Relaxed structures from a DFT study of these cases:
- the Ti-Ti pair (Ti on Cu's site) in Cu (Fm-3m); 108-site supercell
- Ti on Cu's site in Cu (Fm-3m); 108-site supercell

They can include metastable forms, forms that only their symmetry keeps from distorting, and reference structures, such as a clean host or a free molecule. Many lattices were held, and may come from another functional. Learned potentials proposed many of the starting structures, and made any amorphous part.

A supercell with Ti in place of Cu and Ti in place of Cu (106 Cu and 2 Ti atoms), relaxed in r2SCAN:
108
Lattice="0 0 10.7158 10.7158 0 0 0 10.7158 0" pbc="T T T"
Cu 0.027 0.03 0
Cu 3.577 -0.001 0
Ti 7.08 0.063 0
Cu 1.802 1.802 0
Cu 5.301 1.843 0
Cu 8.96 1.813 0
Cu 0.016 3.587 0
Cu 3.553 3.59 0
Cu 7.145 3.567 0
Cu 1.805 5.339 0
Cu 5.342 5.342 0
Cu 8.929 5.363 0
Cu 0.057 7.087 0
Cu 3.556 7.128 0
Cu 7.114 7.117 0
Cu 1.781 8.931 0
Cu 5.331 8.9 0
Ti 8.993 8.866 0
Cu 1.795 0.008 1.792
Cu 5.303 0.014 1.834
Cu 8.953 0.023 1.824
Cu 0.016 1.802 1.799
Cu 3.557 1.802 1.801
Cu 7.13 1.841 1.834
Cu 1.79 3.576 1.797
Cu 5.341 3.587 1.801
Cu 8.938 3.58 1.792
Cu 0.016 5.343 1.801
Cu 7.136 5.349 1.792
Cu 3.568 5.354 1.797
Cu 1.801 7.127 1.801
Cu 5.342 7.128 1.799
Cu 8.943 7.089 1.834
Cu 0.055 8.916 1.834
Cu 3.563 8.922 1.792
Cu 7.121 8.907 1.824
Cu 0.016 0.005 3.59
Cu 3.549 0.005 3.598
Cu 7.134 0.01 3.572
Cu 1.787 1.793 3.581
Cu 5.343 1.8 3.589
Cu 8.935 1.802 3.59
Cu 0.007 3.573 3.581
Cu 3.566 3.577 3.582
Cu 7.139 3.595 3.598
Cu 8.935 5.335 3.598
Cu 1.791 5.352 3.582
Cu 5.35 5.357 3.581
Cu 0.014 7.129 3.589
Cu 3.571 7.136 3.581
Cu 7.139 7.128 3.59
Cu 1.809 8.925 3.598
Cu 5.342 8.925 3.59
Cu 8.94 8.92 3.572
Cu 1.782 0.005 5.358
Cu 5.353 0.004 5.358
Cu 0.005 1.791 5.358
Cu 3.564 1.795 5.358
Cu 7.14 1.791 5.358
Cu 1.788 3.574 5.358
Cu 5.349 3.58 5.358
Cu 8.935 3.568 5.358
Cu 0.009 5.35 5.358
Cu 3.57 5.356 5.358
Cu 7.139 5.362 5.358
Cu 1.794 7.135 5.358
Cu 5.353 7.138 5.358
Cu 8.934 7.139 5.358
Cu 0.005 8.926 5.358
Cu 3.576 8.925 5.358
Cu 7.148 8.934 5.358
Cu 8.926 10.712 5.358
Cu 0.016 0.005 7.126
Cu 3.549 0.005 7.118
Cu 7.134 0.01 7.144
Cu 1.787 1.793 7.135
Cu 5.343 1.8 7.127
Cu 8.935 1.802 7.126
Cu 0.007 3.573 7.135
Cu 3.566 3.577 7.134
Cu 7.139 3.595 7.118
Cu 8.935 5.335 7.118
Cu 1.791 5.352 7.134
Cu 5.35 5.357 7.135
Cu 0.014 7.129 7.127
Cu 3.571 7.136 7.135
Cu 7.139 7.128 7.126
Cu 1.809 8.925 7.118
Cu 5.342 8.925 7.126
Cu 8.94 8.92 7.144
Cu 1.795 0.008 8.923
Cu 5.303 0.014 8.882
Cu 8.953 0.023 8.892
Cu 0.016 1.802 8.917
Cu 3.557 1.802 8.915
Cu 7.13 1.841 8.882
Cu 1.79 3.576 8.919
Cu 5.341 3.587 8.915
Cu 8.938 3.58 8.923
Cu 0.016 5.343 8.915
Cu 7.136 5.349 8.923
Cu 3.568 5.354 8.919
Cu 1.801 7.127 8.915
Cu 5.342 7.128 8.917
Cu 8.943 7.089 8.882
Cu 0.055 8.916 8.882
Cu 3.563 8.922 8.923
Cu 7.121 8.907 8.892

A supercell with Ti in place of Cu and Ti in place of Cu (106 Cu and 2 Ti atoms), relaxed in r2SCAN:
108
Lattice="0 0 10.7158 10.7158 0 0 0 10.7158 0" pbc="T T T"
Cu 0 0 0
Ti 3.576 0 0
Ti 7.14 0 0
Cu 1.755 1.817 0
Cu 8.96 1.817 0
Cu 5.358 1.851 0
Cu 0 3.602 0
Cu 3.556 3.585 0
Cu 7.16 3.585 0
Cu 1.784 5.358 0
Cu 5.358 5.358 0
Cu 8.932 5.358 0
Cu 0 7.114 0
Cu 3.556 7.131 0
Cu 7.16 7.131 0
Cu 1.755 8.899 0
Cu 5.358 8.865 0
Cu 8.96 8.899 0
Cu 1.755 0 1.817
Cu 8.96 0 1.817
Cu 0 1.801 1.801
Cu 3.56 1.824 1.824
Cu 7.155 1.824 1.824
Cu 1.776 3.586 1.798
Cu 5.358 3.594 1.802
Cu 8.94 3.586 1.798
Cu 0 5.358 1.795
Cu 3.565 5.358 1.79
Cu 7.151 5.358 1.79
Cu 1.776 7.13 1.798
Cu 5.358 7.121 1.802
Cu 8.94 7.13 1.798
Cu 0 8.915 1.801
Cu 3.56 8.891 1.824
Cu 7.155 8.891 1.824
Cu 5.358 0 1.851
Cu 0 0 3.602
Cu 3.556 0 3.585
Cu 7.16 0 3.585
Cu 1.776 1.798 3.586
Cu 5.358 1.802 3.594
Cu 8.94 1.798 3.586
Cu 0 3.58 3.58
Cu 3.567 3.591 3.591
Cu 7.149 3.591 3.591
Cu 1.78 5.358 3.58
Cu 5.358 5.358 3.582
Cu 8.936 5.358 3.58
Cu 0 7.135 3.58
Cu 3.567 7.125 3.591
Cu 7.149 7.125 3.591
Cu 1.776 8.918 3.586
Cu 5.358 8.914 3.594
Cu 8.94 8.918 3.586
Cu 1.784 0 5.358
Cu 5.358 0 5.358
Cu 8.932 0 5.358
Cu 0 1.795 5.358
Cu 3.565 1.79 5.358
Cu 7.151 1.79 5.358
Cu 1.78 3.58 5.358
Cu 5.358 3.582 5.358
Cu 8.936 3.58 5.358
Cu 0 5.358 5.358
Cu 3.566 5.358 5.358
Cu 7.15 5.358 5.358
Cu 1.78 7.136 5.358
Cu 5.358 7.134 5.358
Cu 8.936 7.136 5.358
Cu 0 8.921 5.358
Cu 3.565 8.926 5.358
Cu 7.151 8.926 5.358
Cu 0 0 7.114
Cu 3.556 0 7.131
Cu 7.16 0 7.131
Cu 1.776 1.798 7.13
Cu 5.358 1.802 7.121
Cu 8.94 1.798 7.13
Cu 0 3.58 7.135
Cu 3.567 3.591 7.125
Cu 7.149 3.591 7.125
Cu 1.78 5.358 7.136
Cu 5.358 5.358 7.134
Cu 8.936 5.358 7.136
Cu 0 7.135 7.135
Cu 3.567 7.125 7.125
Cu 7.149 7.125 7.125
Cu 1.776 8.918 7.13
Cu 5.358 8.914 7.121
Cu 8.94 8.918 7.13
Cu 1.755 0 8.899
Cu 5.358 0 8.865
Cu 8.96 0 8.899
Cu 0 1.801 8.915
Cu 3.56 1.824 8.891
Cu 7.155 1.824 8.891
Cu 1.776 3.586 8.918
Cu 5.358 3.594 8.914
Cu 8.94 3.586 8.918
Cu 0 5.358 8.921
Cu 3.565 5.358 8.926
Cu 7.151 5.358 8.926
Cu 1.776 7.13 8.918
Cu 5.358 7.121 8.914
Cu 8.94 7.13 8.918
Cu 0 8.915 8.915
Cu 3.56 8.891 8.891
Cu 7.155 8.891 8.891

A supercell with Ti in place of Cu and Ti in place of Cu (106 Cu and 2 Ti atoms), relaxed in r2SCAN:
108
Lattice="0 0 10.7158 10.7158 0 0 0 10.7158 0" pbc="T T T"
Cu 1.804 1.786 0.017
Cu 5.317 1.816 0.014
Cu 0.022 3.594 0.008
Cu 3.557 3.593 0.006
Cu 7.136 3.58 0.01
Cu 1.79 5.362 0.005
Cu 5.353 5.363 0.005
Cu 8.93 5.376 0.017
Cu 0.022 7.129 0.006
Cu 3.556 7.128 0.004
Cu 7.138 7.144 0.006
Cu 1.791 8.925 0.005
Cu 5.324 8.896 0.001
Cu 8.96 8.888 0.014
Cu 0.008 10.708 0.01
Cu 3.572 10.71 0.006
Ti 7.137 10.709 0.009
Cu 8.961 0 1.815
Cu 0.011 1.794 1.793
Cu 3.565 1.794 1.793
Cu 7.144 1.817 1.815
Cu 1.792 3.582 1.789
Cu 5.345 3.588 1.795
Cu 8.938 3.583 1.793
Cu 0.01 5.364 1.789
Cu 3.567 5.363 1.791
Cu 7.138 5.363 1.788
Cu 1.791 7.139 1.791
Cu 5.345 7.135 1.795
Cu 8.937 7.137 1.793
Cu 0.016 8.917 1.795
Cu 3.563 8.917 1.795
Cu 7.137 8.893 1.818
Cu 1.791 10.71 1.788
Cu 5.321 10.709 1.818
Cu 1.803 1.791 3.559
Cu 5.334 1.795 3.564
Cu 8.938 1.794 3.585
Cu 0.014 3.586 3.564
Cu 3.567 3.582 3.571
Cu 7.135 3.596 3.58
Cu 1.791 5.363 3.57
Cu 5.348 5.363 3.573
Cu 8.935 5.375 3.559
Cu 0.01 7.138 3.571
Cu 3.567 7.139 3.574
Cu 7.139 7.126 3.585
Cu 1.791 8.92 3.573
Cu 5.344 8.916 3.58
Cu 8.939 8.906 3.564
Cu 0.024 10.707 3.58
Cu 3.555 10.711 3.585
Cu 7.136 10.708 3.559
Cu 0.037 1.793 5.325
Cu 7.113 1.786 5.329
Cu 1.795 3.585 5.349
Cu 5.342 3.585 5.349
Cu 8.936 3.608 5.325
Cu 0.013 5.367 5.349
Cu 0.013 8.914 5.349
Cu 8.93 10.685 5.329
Cu 3.567 1.791 5.356
Cu 3.567 5.363 5.353
Cu 7.136 5.365 5.351
Cu 1.791 7.139 5.353
Cu 5.348 7.138 5.354
Cu 8.935 7.139 5.356
Cu 3.566 8.92 5.354
Cu 7.136 8.919 5.351
Cu 1.793 10.708 5.351
Cu 5.347 10.708 5.351
Cu 3.554 0 7.127
Cu 1.785 1.792 7.137
Cu 5.35 1.794 7.133
Ti 8.937 1.793 7.135
Cu 0.034 3.606 7.143
Cu 3.567 3.577 7.138
Cu 7.114 3.613 7.13
Cu 1.802 5.374 7.14
Cu 5.336 5.373 7.138
Cu 8.936 5.357 7.137
Cu 0.005 7.139 7.138
Cu 3.568 7.14 7.139
Cu 7.143 7.126 7.127
Cu 1.801 8.908 7.138
Cu 5.336 8.908 7.136
Cu 8.938 8.922 7.133
Cu 0.041 10.686 7.13
Cu 7.114 10.686 7.147
Cu 3.563 1.796 8.922
Cu 7.106 1.824 8.93
Cu 1.797 3.586 8.934
Cu 5.337 3.593 8.93
Cu 0.014 5.369 8.934
Cu 3.566 5.364 8.93
Cu 7.134 5.367 8.937
Cu 1.792 7.138 8.93
Cu 5.343 7.133 8.926
Cu 8.939 7.135 8.922
Cu 0.021 8.909 8.93
Cu 3.561 8.915 8.926
Cu 7.137 8.886 8.907
Cu 1.795 10.706 8.937
Cu 5.314 10.709 8.907
Cu 8.968 10.678 8.93
Cu 0.044 1.792 8.953
Cu 8.936 3.616 8.953
Cu 8.96 1.816 10.712
